Relaxed structures from a DFT study of Al(CH2CHCH2)(N(CH3)2) adsorbed on Al/Rh-terminated RhAl(110)

They can include metastable forms and reference structures, such as a clean host or a free molecule. Learned potentials proposed many of the starting structures, and made any amorphous part.

A slab (Al33C5H11NRh32), relaxed in rev-vdW-DF2 with the first 32 atoms held:
82
Lattice="10.3569 0 0 -3.4523 9.7646 0 0 0 25" pbc="T T F"
Rh 0.863 1.221 6
Al 3.452 1.221 6
Rh 6.042 1.221 6
Al 8.631 1.221 6
Al 0 3.662 6
Rh 2.589 3.662 6
Al 5.178 3.662 6
Rh 7.768 3.662 6
Rh -0.863 6.103 6
Al 1.726 6.103 6
Rh 4.315 6.103 6
Al 6.905 6.103 6
Al -1.726 8.544 6
Rh 0.863 8.544 6
Al 3.452 8.544 6
Rh 6.042 8.544 6
Al 0 0 8.114
Rh 2.589 0 8.114
Al 5.178 0 8.114
Rh 7.768 0 8.114
Rh -0.863 2.441 8.114
Al 1.726 2.441 8.114
Rh 4.315 2.441 8.114
Al 6.905 2.441 8.114
Al -1.726 4.882 8.114
Rh 0.863 4.882 8.114
Al 3.452 4.882 8.114
Rh 6.042 4.882 8.114
Rh -2.589 7.324 8.114
Al 0 7.324 8.114
Rh 2.589 7.324 8.114
Al 5.179 7.324 8.114
Rh 0.893 1.198 10.219
Rh 6.047 1.234 10.167
Al 8.64 1.227 10.242
Rh 2.582 3.661 10.185
Al 5.181 3.679 10.24
Rh 7.776 3.656 10.182
Rh -0.864 6.099 10.181
Al 1.716 6.085 10.222
Rh 4.306 6.114 10.189
Rh 6.031 8.549 10.196
Rh 0.843 8.552 10.18
Al 3.45 1.225 10.264
Al -0.004 3.656 10.256
Al 6.891 6.105 10.257
Al -1.729 8.541 10.281
Al 3.468 8.543 10.252
Rh 4.321 2.485 12.241
Al 5.163 0.042 12.268
Rh 9.489 2.42 12.259
Rh 0.866 4.895 12.258
Rh 6.044 4.88 12.254
Rh 2.57 7.344 12.252
Rh 7.752 7.303 12.257
Rh 4.275 9.756 12.3
Rh 2.594 0.002 12.39
Al 1.721 2.474 12.396
Al 3.467 4.935 12.437
Al 8.619 4.865 12.427
Al 0.009 7.309 12.399
Al 6.849 9.727 12.415
Al 6.911 2.441 12.473
Al 5.222 7.255 12.873
Al 3.293 8.559 14.281
H 2.204 0.409 14.695
C -0.434 9.441 14.792
N 4.818 7.537 14.922
H -0.731 8.421 15.046
H 4.443 1.217 15.068
C 4.263 0.14 15.186
H 3.659 5.775 15.182
H 6.08 9.229 15.155
H 5.376 5.606 15.638
H 6.827 7.671 15.625
C 5.889 8.257 15.637
C 4.51 6.292 15.652
C 1.904 9.118 15.717
H 1.588 8.147 16.133
H 2.515 9.684 16.439
H 4.248 6.512 16.703
H 5.605 8.44 16.689

A slab (Al33C5H11NRh32), relaxed in rev-vdW-DF2 with the first 32 atoms held:
82
Lattice="10.3569 0 0 -3.4523 9.7646 0 0 0 25" pbc="T T F"
Rh 0.863 1.221 6
Al 3.452 1.221 6
Rh 6.042 1.221 6
Al 8.631 1.221 6
Al 0 3.662 6
Rh 2.589 3.662 6
Al 5.178 3.662 6
Rh 7.768 3.662 6
Rh -0.863 6.103 6
Al 1.726 6.103 6
Rh 4.315 6.103 6
Al 6.905 6.103 6
Al -1.726 8.544 6
Rh 0.863 8.544 6
Al 3.452 8.544 6
Rh 6.042 8.544 6
Al 0 0 8.114
Rh 2.589 0 8.114
Al 5.178 0 8.114
Rh 7.768 0 8.114
Rh -0.863 2.441 8.114
Al 1.726 2.441 8.114
Rh 4.315 2.441 8.114
Al 6.905 2.441 8.114
Al -1.726 4.882 8.114
Rh 0.863 4.882 8.114
Al 3.452 4.882 8.114
Rh 6.042 4.882 8.114
Rh -2.589 7.324 8.114
Al 0 7.324 8.114
Rh 2.589 7.324 8.114
Al 5.179 7.324 8.114
Rh 0.853 1.23 10.2
Rh 6.049 1.215 10.182
Al 8.628 1.215 10.247
Rh 2.577 3.664 10.185
Al 5.162 3.651 10.239
Rh 7.758 3.653 10.169
Rh -0.875 6.12 10.182
Al 1.741 6.118 10.22
Rh 4.315 6.11 10.183
Rh 0.866 8.547 10.181
Rh 6.071 8.528 10.217
Al 3.444 1.229 10.257
Al 0.005 3.646 10.254
Al 6.901 6.105 10.263
Al -1.726 8.546 10.278
Al 3.455 8.551 10.255
Rh 0.845 4.89 12.246
Rh 5.998 4.859 12.236
Rh 2.599 0.01 12.259
Rh 7.782 0.015 12.26
Rh 4.314 2.434 12.253
Rh -0.866 2.49 12.312
Al 8.588 4.879 12.277
Rh 2.579 7.317 12.256
Al 5.187 0.014 12.43
Al 0.012 0.063 12.414
Al 3.406 4.849 12.436
Al 0.019 7.317 12.395
Al 5.139 7.322 12.391
Rh 7.745 7.291 12.384
Al 6.902 2.437 12.472
Al 1.804 2.416 12.871
Al -0.028 3.838 14.296
H -2.747 7.771 14.713
C 7.777 6.688 14.803
N 1.424 2.701 14.917
H 6.895 6.056 14.934
H 0.199 0.983 15.154
H 2.746 4.345 15.179
C -1.359 6.256 15.277
H -0.54 6.989 15.261
H 1.911 0.748 15.622
C 1.067 1.461 15.634
H 3.431 2.763 15.638
C 2.513 3.377 15.649
C -1.014 4.933 15.757
H 8.472 4.321 16.037
H -0.272 4.967 16.572
H 0.807 1.679 16.686
H 2.222 3.559 16.699

A slab (Al33C5H11NRh32), relaxed in rev-vdW-DF2 with the first 32 atoms held:
82
Lattice="10.3569 0 0 -3.4523 9.7646 0 0 0 25" pbc="T T F"
Rh 0.863 1.221 6
Al 3.452 1.221 6
Rh 6.042 1.221 6
Al 8.631 1.221 6
Al 0 3.662 6
Rh 2.589 3.662 6
Al 5.178 3.662 6
Rh 7.768 3.662 6
Rh -0.863 6.103 6
Al 1.726 6.103 6
Rh 4.315 6.103 6
Al 6.905 6.103 6
Al -1.726 8.544 6
Rh 0.863 8.544 6
Al 3.452 8.544 6
Rh 6.042 8.544 6
Al 0 0 8.114
Rh 2.589 0 8.114
Al 5.178 0 8.114
Rh 7.768 0 8.114
Rh -0.863 2.441 8.114
Al 1.726 2.441 8.114
Rh 4.315 2.441 8.114
Al 6.905 2.441 8.114
Al -1.726 4.882 8.114
Rh 0.863 4.882 8.114
Al 3.452 4.882 8.114
Rh 6.042 4.882 8.114
Rh -2.589 7.324 8.114
Al 0 7.324 8.114
Rh 2.589 7.324 8.114
Al 5.179 7.324 8.114
Rh 0.834 1.237 10.217
Rh 6.039 1.218 10.181
Al 5.163 3.646 10.221
Rh 7.78 3.644 10.182
Rh 2.59 3.655 10.183
Rh -0.853 6.112 10.169
Al 1.743 6.113 10.239
Rh 4.328 6.1 10.185
Al -1.724 8.55 10.247
Rh 0.856 8.55 10.182
Rh 6.051 8.535 10.199
Al 3.449 1.214 10.255
Al 8.631 1.218 10.278
Al 0.003 3.66 10.263
Al 6.9 6.119 10.254
Al 3.461 8.535 10.257
Rh 0.907 4.905 12.236
Rh 6.059 4.875 12.246
Rh 4.325 2.447 12.256
Al -1.683 4.885 12.276
Rh 2.591 7.33 12.253
Rh 7.771 7.275 12.311
Rh -0.878 9.75 12.26
Rh 4.306 9.754 12.259
Al 1.765 2.442 12.391
Al 6.886 2.448 12.395
Rh -0.841 2.473 12.384
Al 3.498 4.915 12.436
Al 6.893 9.701 12.414
Al 1.717 9.751 12.43
Al 0.003 7.328 12.472
Al 5.101 7.348 12.872
Al 6.934 5.927 14.296
H 9.646 1.987 14.714
C -0.873 3.071 14.804
H 0.011 3.699 14.935
N 5.481 7.063 14.917
H 4.16 5.418 15.178
H 6.703 8.783 15.155
H 7.442 2.778 15.262
C 8.264 3.508 15.277
C 4.393 6.385 15.649
H 3.474 6.999 15.639
C 5.836 8.303 15.634
H 4.991 9.015 15.624
C 7.924 4.833 15.756
H -1.559 5.444 16.032
H 7.185 4.803 16.573
H 4.685 6.201 16.699
H 6.097 8.085 16.686

A slab (Al33C5H11NRh32), relaxed in rev-vdW-DF2 with the first 32 atoms held:
82
Lattice="10.3569 0 0 -3.4523 9.7646 0 0 0 25" pbc="T T F"
Rh 0.863 1.221 6
Al 3.452 1.221 6
Rh 6.042 1.221 6
Al 8.631 1.221 6
Al 0 3.662 6
Rh 2.589 3.662 6
Al 5.178 3.662 6
Rh 7.768 3.662 6
Rh -0.863 6.103 6
Al 1.726 6.103 6
Rh 4.315 6.103 6
Al 6.905 6.103 6
Al -1.726 8.544 6
Rh 0.863 8.544 6
Al 3.452 8.544 6
Rh 6.042 8.544 6
Al 0 0 8.114
Rh 2.589 0 8.114
Al 5.178 0 8.114
Rh 7.768 0 8.114
Rh -0.863 2.441 8.114
Al 1.726 2.441 8.114
Rh 4.315 2.441 8.114
Al 6.905 2.441 8.114
Al -1.726 4.882 8.114
Rh 0.863 4.882 8.114
Al 3.452 4.882 8.114
Rh 6.042 4.882 8.114
Rh -2.589 7.324 8.114
Al 0 7.324 8.114
Rh 2.589 7.324 8.114
Al 5.179 7.324 8.114
Rh 0.833 1.24 10.216
Al 3.456 1.227 10.247
Rh 6.048 1.214 10.174
Rh 7.785 3.63 10.191
Rh 2.574 3.678 10.176
Al 5.162 3.653 10.236
Rh -0.878 6.122 10.193
Al 1.741 6.124 10.233
Rh 4.312 6.106 10.181
Rh 6.074 8.526 10.212
Rh 0.86 8.55 10.185
Al 8.629 1.22 10.287
Al -0.005 3.648 10.274
Al 6.891 6.108 10.262
Al -1.723 8.543 10.284
Al 3.451 8.548 10.25
Rh 4.319 2.445 12.249
Rh 5.997 4.858 12.238
Al 8.563 4.908 12.226
Rh 2.59 0.021 12.258
Rh 0.859 4.886 12.291
Rh 2.583 7.325 12.259
Rh 4.317 9.749 12.262
Al 10.346 0.005 12.362
Al 6.862 2.412 12.407
Al 1.783 2.476 12.392
Al 0.029 7.33 12.393
Al 5.138 7.307 12.385
Al 5.181 0.016 12.456
Rh 9.472 2.487 12.478
Al 3.424 4.864 12.5
Rh -2.568 7.302 12.473
Al -0.186 4.36 14.369
C 7.606 7.713 14.675
N -0.667 2.59 14.844
H 7.034 5.665 14.765
C 7.896 6.344 14.784
H 6.569 8.031 14.816
H 1.289 1.749 14.972
H -1.996 8.429 15.012
H 7.662 3.158 15.164
H -0.042 0.616 15.328
H 7.994 1.423 15.382
C 0.298 1.661 15.442
C -1.22 5.777 15.391
C 8.402 2.437 15.542
H -0.486 6.58 15.582
H -1.512 5.342 16.367
H 0.408 1.861 16.526
H 8.527 2.595 16.631

A slab (Al33C5H11NRh32), relaxed in rev-vdW-DF2 with the first 32 atoms held:
82
Lattice="10.3569 0 0 -3.4523 9.7646 0 0 0 25" pbc="T T F"
Rh 0.863 1.221 6
Al 3.452 1.221 6
Rh 6.042 1.221 6
Al 8.631 1.221 6
Al 0 3.662 6
Rh 2.589 3.662 6
Al 5.178 3.662 6
Rh 7.768 3.662 6
Rh -0.863 6.103 6
Al 1.726 6.103 6
Rh 4.315 6.103 6
Al 6.905 6.103 6
Al -1.726 8.544 6
Rh 0.863 8.544 6
Al 3.452 8.544 6
Rh 6.042 8.544 6
Al 0 0 8.114
Rh 2.589 0 8.114
Al 5.178 0 8.114
Rh 7.768 0 8.114
Rh -0.863 2.441 8.114
Al 1.726 2.441 8.114
Rh 4.315 2.441 8.114
Al 6.905 2.441 8.114
Al -1.726 4.882 8.114
Rh 0.863 4.882 8.114
Al 3.452 4.882 8.114
Rh 6.042 4.882 8.114
Rh -2.589 7.324 8.114
Al 0 7.324 8.114
Rh 2.589 7.324 8.114
Al 5.179 7.324 8.114
Rh 0.856 1.222 10.193
Al 3.458 1.225 10.246
Rh 6.046 1.218 10.178
Rh 2.58 3.67 10.178
Al 5.166 3.652 10.237
Rh 7.765 3.654 10.18
Rh -0.883 6.121 10.201
Al 1.737 6.114 10.24
Rh 4.312 6.108 10.184
Rh 0.863 8.545 10.188
Rh 6.075 8.525 10.216
Al 8.628 1.221 10.255
Al -0.001 3.655 10.254
Al 6.896 6.104 10.269
Al -1.725 8.543 10.279
Al 3.454 8.55 10.252
Rh 4.318 2.444 12.247
Rh 5.995 4.852 12.238
Rh 2.598 0.014 12.254
Rh 7.783 0.008 12.251
Rh -0.86 2.482 12.313
Rh 0.856 4.87 12.287
Al 8.576 4.886 12.306
Rh 2.591 7.322 12.261
Al -0.007 0.035 12.41
Al 5.193 0.02 12.44
Al 1.752 2.456 12.417
Rh -2.579 7.295 12.438
Al 0.028 7.3 12.397
Al 5.16 7.325 12.394
Al 6.896 2.423 12.471
Al 3.416 4.861 12.492
Al -0.209 4.135 14.406
C -1.861 6.793 14.627
C 7.283 7.517 14.595
H -0.961 7.404 14.79
H 6.372 6.997 14.906
H 7.306 8.581 14.851
H 2.297 2.736 15.089
H 7.651 4.869 15.094
C -1.724 5.376 15.093
H 1.47 1.291 15.734
N 0.338 3.099 15.798
C 1.596 2.388 15.864
H -1.385 5.432 16.149
H 9.59 1.615 16.838
H 2.09 2.545 16.843
H 8.839 3.228 16.809
C -0.554 2.703 16.873
H -0.11 2.916 17.865
